Relaxed structures: amorphous Co78Nb15B7

A learned potential made each cell by melting and quenching, and DFT then relaxed it at 0 K.

A cell of the glass, with its volume free (7 B, 78 Co and 15 Nb atoms), relaxed in r2SCAN:
100
Lattice="10.4926 0 0 0 10.4926 0 0 0 10.4926" pbc="T T T"
Co 6.247 3.522 0.056
Co 1.466 5.284 0.076
Co 0.271 9.537 0.071
Co 4.092 5.028 0.228
Co 4.304 0.986 0.494
Co 6.624 8.827 0.655
Co 2.886 9.51 0.857
Co 8.327 2.65 0.975
Co 1.354 7.655 0.965
Nb 8.91 7.836 1.085
Co 8.519 10.405 1.108
Co 2.23 3.215 1.154
Co 6.469 1.15 1.402
Nb 0.013 1.456 1.357
Co 10.471 3.848 1.426
Co 4.487 7.348 1.462
Co 4.463 2.975 1.731
Co 7.79 5.256 1.839
Co 10.369 6.009 1.853
Co 4.915 9.814 2.062
Co 1.007 9.795 2.221
Co 5.313 5.167 2.268
Nb 2.517 5.519 2.454
Co 2.69 1.172 2.563
Co 6.617 3.198 2.572
Co 6.516 7.305 2.743
Co 7.146 9.628 2.826
Co 8.299 1.347 3.056
Co 0.514 7.746 3.148
Nb 3.091 8.451 3.14
B 2.985 3.208 3.2
Co 1.006 3.203 3.4
Co 9.413 9.511 3.418
Co 5.627 1.143 3.542
Nb 8.99 3.773 3.574
Co 8.695 6.684 3.566
Co 0.33 0.918 3.813
Co 6.822 5.011 4.092
Co 0.268 5.629 4.223
Co 4.571 6.431 4.229
Co 4.683 3.306 4.314
Co 3.731 0.127 4.379
Co 5.531 9.014 4.471
Co 1.445 9.608 4.705
B 6.607 6.826 4.793
Co 7.486 0.256 4.873
Co 2.491 4.528 4.91
Co 2.017 6.99 4.881
Co 7.023 2.615 4.951
Co 7.846 8.405 4.985
Co 10.178 7.892 5.233
Co 9.42 1.796 5.274
Nb 2.151 2.001 5.346
B 9.383 9.939 5.471
Co 0.007 3.951 5.645
Co 3.616 8.383 5.685
Nb 5.228 1.215 6.221
Nb 8.529 6.137 6.264
Nb 5.81 4.776 6.36
Co 3.537 5.831 6.438
Co 5.712 7.433 6.421
Co 8.243 3.52 6.648
Co 2.846 10.385 6.577
Co 0.371 0.209 6.705
Co 0.928 6.069 6.706
Co 6.731 9.597 6.689
Co 1.193 8.457 6.859
Co 3.901 3.314 7.054
Co 9.089 8.703 7.167
Co 1.678 3.929 7.271
Nb 8.349 0.824 7.361
Co 10.353 2.468 7.403
Co 4.7 9.378 7.638
B 6.798 6.557 7.839
Co 3.096 7.569 7.841
Co 2.025 1.74 7.994
Co 9.895 4.761 7.994
Co 6.115 2.647 8.099
B 10.458 9.481 8.37
Co 7.184 4.772 8.525
Co 4.952 6.28 8.527
Co 4.148 1.023 8.558
Co 6.681 8.386 8.645
Co 2.812 5.199 8.674
B 5.088 4.294 8.81
Co 8.541 6.882 8.839
Nb 2.222 9.705 8.929
Co 8.453 2.742 9.027
Nb 0.422 7.206 9.043
Co 10.462 0.891 9.112
Nb 6.485 0.476 9.443
Co 8.674 9.387 9.42
Co 3.587 2.998 9.598
Co 0.773 3.222 9.567
Co 4.641 8.904 9.889
B 8.709 1.032 9.995
Co 3.103 7.115 10.137
Nb 9.046 4.929 10.258
Co 2.044 1.16 10.445
Nb 6.406 6.351 10.463

A cell of the glass, with its volume free (7 B, 78 Co and 15 Nb atoms), relaxed in r2SCAN:
100
Lattice="10.4802 0 0 0 10.4802 0 0 0 10.4802" pbc="T T T"
Co 2.386 8.575 0.027
Nb 10.154 9.17 0.038
Co 8.216 2.534 0.055
Co 0.314 2.635 0.071
Co 7.058 6.981 0.265
Nb 4.367 10.389 0.512
Co 1.712 0.628 0.702
Co 2.401 3.344 0.67
Nb 2.988 5.973 0.681
Co 7.766 0.282 0.813
Co 0.488 5.01 0.821
Co 9.256 6.849 0.885
Co 6.128 2.111 1.144
Co 4.774 4.17 1.208
B 8.111 8.676 1.23
Nb 7.212 4.543 1.502
Co 6.125 8.857 1.67
B 1.394 9.292 1.747
Co 5.259 6.547 1.787
Co 1.104 7.184 1.818
Co 3.842 1.987 1.89
Co 9.727 3.381 2.084
Co 3.58 8.399 2.13
Nb 10.176 0.612 2.232
Co 2.681 0.173 2.747
Co 7.87 1.97 2.738
Co 9.877 8.462 2.702
Co 1.398 4.923 2.809
Co 9.536 5.664 2.781
Co 1.569 2.446 2.853
Co 8.006 9.775 3.009
Nb 5.72 0.404 3.094
Co 3.442 4.016 3.1
Nb 7.538 7.15 3.077
Co 5.669 3.082 3.395
Co 3.344 6.393 3.352
Co 7.935 4.044 3.828
Co 5.58 5.374 3.818
Co 5.262 7.861 3.886
Nb 1.598 8.52 3.967
B 7.997 0.783 4.348
Co 3.749 1.798 4.347
Co 10.063 1.954 4.293
Co 10.394 4.219 4.428
Co 3.892 9.533 4.355
Co 9.852 10.195 4.548
Co 0.071 6.65 4.622
Co 1.723 0.401 4.943
Co 2.04 5.249 4.956
Co 8.814 8.201 5.062
Co 6.691 9.514 5.094
Co 4.156 4.06 5.325
Co 6.396 1.726 5.378
Co 8.537 5.729 5.352
Nb 1.738 2.829 5.629
Co 6.433 4.066 5.704
Co 4.005 6.546 5.677
Co 6.441 6.712 5.674
Nb 8.807 3.029 6.036
Co 4.4 0.368 6.078
Co 0.401 9.049 6.198
Co 8.338 0.326 6.312
Co 1.686 7.008 6.328
Co 2.881 8.942 6.39
Co 5.138 8.521 6.501
Co 0.041 0.983 6.72
Co 0.105 4.777 6.875
Co 9.826 7.045 7.133
Co 7.625 8.416 7.062
Co 2.661 4.814 7.167
Co 2.322 0.519 7.341
Co 6.289 0.158 7.368
Nb 4.517 2.519 7.365
Co 5.04 5.094 7.423
Nb 7.574 5.333 7.684
Co 7.192 2.528 7.791
B 1.066 6.242 8.007
Co 9.489 9.41 7.992
Co 1.614 2.744 8.065
Co 9.729 2.819 8.316
Co 5.975 7.271 8.254
Co 1.388 8.742 8.299
Nb 3.344 6.979 8.45
Co 4.138 9.662 8.502
Co 8.434 0.784 8.795
Co 0.544 0.741 9.011
Co 8.635 7.388 9.088
Co 1.351 4.662 9.2
Co 3.694 4.11 9.29
Co 5.934 1.198 9.435
Co 3.117 1.608 9.422
B 2.311 10.241 9.39
Co 6.195 3.62 9.556
Nb 6.865 9.251 9.563
Nb 9.172 4.852 9.752
Co 5.419 5.684 9.841
Co 0.704 6.915 9.825
B 9.585 1.003 10.449
B 4.546 2.566 10.409
Co 4.736 7.931 10.394

A cell of the glass, with its volume free (7 B, 78 Co and 15 Nb atoms), relaxed in r2SCAN:
100
Lattice="10.4833 0 0 0 10.4833 0 0 0 10.4833" pbc="T T T"
Co 8.926 3.314 0.289
Co 5.88 1.184 0.402
Co 3.626 1.929 0.478
Nb 5.016 6.127 0.549
Co 8.161 5.656 0.643
Co 1.981 5.906 0.747
Co 10.093 7.164 0.921
Co 1.471 0.429 0.986
Co 1.525 8.488 1.08
Co 7.72 8.003 1.326
Co 9.859 9.48 1.341
Nb 3.911 10.004 1.52
Co 8.588 0.969 1.708
Co 0.323 2.277 1.655
Co 2.27 3.577 1.816
Co 4.854 3.829 1.864
Co 5.457 8.063 1.893
Nb 7.115 3.032 2.036
Nb 10.317 4.832 2.021
B 3.431 5.219 2.039
Co 6.539 10.297 2.237
Co 3.141 7.344 2.252
Co 6.756 5.636 2.451
Co 4.965 1.652 2.828
Co 2.565 1.569 2.87
Co 0.263 0.507 3.138
Co 8.746 6.793 3.073
Co 9.218 2.557 3.226
Co 2.13 9.636 3.245
Co 1.975 5.426 3.354
Co 4.736 5.955 3.491
Nb 0.648 7.58 3.46
Nb 8.694 9.598 3.689
Co 6.738 8.135 3.783
Co 4.374 8.617 3.797
Co 8.485 4.595 3.926
Co 3.682 3.8 3.989
Co 7.293 1.303 4.149
Co 5.271 0.044 4.51
Nb 0.878 3.205 4.468
Co 10.473 5.592 4.705
Co 3.019 7.057 4.743
Nb 6.197 3.487 4.796
Co 6.855 6.021 4.769
Co 3.732 1.767 5.004
Co 1.597 0.935 5.071
B 8.653 2.875 5.127
Co 9.588 1.094 5.186
Co 0.282 9.407 5.168
Co 2.302 4.954 5.745
Nb 8.825 7.358 5.656
Nb 2.769 9.408 5.686
Co 5.547 7.827 5.79
Co 4.743 5.415 5.857
Co 7.137 10.035 5.891
B 9.099 9.791 6.197
Co 8.456 4.504 6.317
Co 1.026 7.3 6.266
B 9.96 2.769 6.415
Co 5.617 1.453 6.511
Co 4.01 3.413 6.722
Co 7.888 1.927 6.795
Co 4.855 9.675 7.003
Co 1.564 2.82 7.059
Co 6.701 6.137 7.138
Co 3.275 1.046 7.234
Nb 0.264 4.987 7.236
Nb 0.484 0.591 7.309
Nb 3.287 6.914 7.285
Co 6.331 3.657 7.423
Co 10.139 8.655 7.55
Co 7.397 8.567 7.689
Co 8.982 6.583 8.042
Co 2.394 9.247 8.119
Co 8.706 0.085 8.193
Co 2.536 4.723 8.22
Co 6.375 0.252 8.446
Co 9.618 2.879 8.378
Co 4.979 5.211 8.501
Co 5.24 7.921 8.468
B 3.055 2.813 8.592
Co 8.025 4.58 8.768
Co 4.984 2.266 8.852
Nb 1.079 7.205 9.179
Co 2.121 1.049 9.271
Co 7.504 2.102 9.316
Co 6.975 6.694 9.44
Co 4.249 10.306 9.353
B 3.195 6.044 9.531
Co 0.326 9.681 9.607
Co 8.831 8.263 9.689
Co 10.149 5.231 9.822
Nb 1.163 3.359 9.948
Co 9.929 1.244 10.113
B 2.344 9.618 10.093
Co 6.269 3.971 10.24
Co 3.537 7.985 10.183
Co 3.671 4.134 10.262
Co 6.031 8.997 10.368
Co 7.928 10.288 10.389

A cell of the glass, with its volume free (7 B, 78 Co and 15 Nb atoms), relaxed in r2SCAN:
100
Lattice="10.4936 0 0 0 10.4936 0 0 0 10.4936" pbc="T T T"
Co 1.405 5.472 0.104
Co 6.872 7.355 0.073
Co 0.656 7.706 0.135
Co 3.545 1.963 0.202
Co 4.743 8.569 0.185
Nb 9.028 6.254 0.521
Co 10.021 2.041 0.612
Co 7.81 3.519 0.632
Co 5.201 3.631 0.714
Co 10.186 4.217 0.9
Co 2.862 7.341 1.102
Co 1.863 3.343 1.236
Co 3.167 10.082 1.189
Co 5.329 0.631 1.251
Co 8.609 8.981 1.309
Co 0.894 9.596 1.311
Co 7.637 1.162 1.355
Co 6.564 5.393 1.487
B 6.417 8.692 1.528
Co 3.49 4.972 1.708
Co 1.556 1.257 2.133
Co 5.132 6.993 2.169
B 8.637 2.831 2.34
Co 9.711 0.425 2.369
Co 4.006 2.462 2.428
Co 10.269 7.815 2.516
Co 8.659 4.959 2.632
Nb 1 5.758 2.734
Co 7.648 7.327 2.72
Co 4.843 9.258 2.696
Co 10.478 3.216 2.931
Nb 6.397 3.306 2.973
B 3.285 6.402 3.106
Co 7.23 9.786 3.075
Co 2.511 8.261 3.162
Co 5.775 0.943 3.718
Co 0.754 9.72 3.727
Co 8.213 1.527 3.807
Nb 3.188 0.462 3.859
Co 4.447 4.9 3.905
Nb 2.287 3.367 3.961
Co 6.745 5.682 4.089
Co 9.043 8.73 4.288
Co 4.575 7.456 4.411
B 9.448 0.156 4.52
Co 0.368 1.628 4.461
Co 9.095 6.374 4.589
Nb 8.709 3.791 4.891
Co 0.711 7.592 4.894
Co 4.522 2.609 4.961
Co 0.661 4.848 5.046
Co 5.3 9.522 5.021
B 6.138 4.09 5.24
Co 2.698 6.396 5.287
Co 2.662 9.077 5.393
Co 6.744 2.097 5.549
Co 7.552 10.231 5.536
Nb 6.912 7.708 5.719
Co 2.431 1.51 5.959
Co 5.084 5.768 6.035
Co 9.037 1.421 6.175
Co 3.193 4.163 6.188
Nb 0.481 10.246 6.285
B 0.772 6.228 6.449
Co 4.665 0.667 6.489
Co 7.309 5.285 6.605
Nb 0.614 2.945 6.757
Nb 9.48 7.838 6.853
Co 9.647 5.124 7.011
Co 5.597 3.413 7.136
Nb 4.114 8.177 7.177
Co 1.645 7.858 7.3
Co 8.139 3.127 7.429
Co 6.149 9.464 7.428
Co 2.632 10.276 7.632
Co 6.649 1.221 7.676
Co 1.806 5.037 7.868
Co 8.581 10.144 7.887
Nb 3.538 2.42 8.099
Co 4.267 5.277 8.059
B 7.519 8.221 8.167
Co 10.096 1.47 8.428
Co 5.881 7.044 8.385
Co 8.225 6.313 8.573
Co 0.181 6.517 8.721
Co 0.408 9.328 8.703
Co 4.37 0.048 9.23
Co 9.372 4.036 9.175
Nb 6.592 4.608 9.18
Co 2.858 6.76 9.181
Co 1.175 3.25 9.406
Co 8.137 1.841 9.488
Co 9.013 8.294 9.522
Co 2.547 8.939 9.626
Co 5.894 1.999 9.786
Nb 1.574 0.819 9.857
Co 3.28 4.259 9.875
Nb 6.903 9.916 9.869
Co 9.492 10.459 10.279
Co 4.755 6.102 10.403
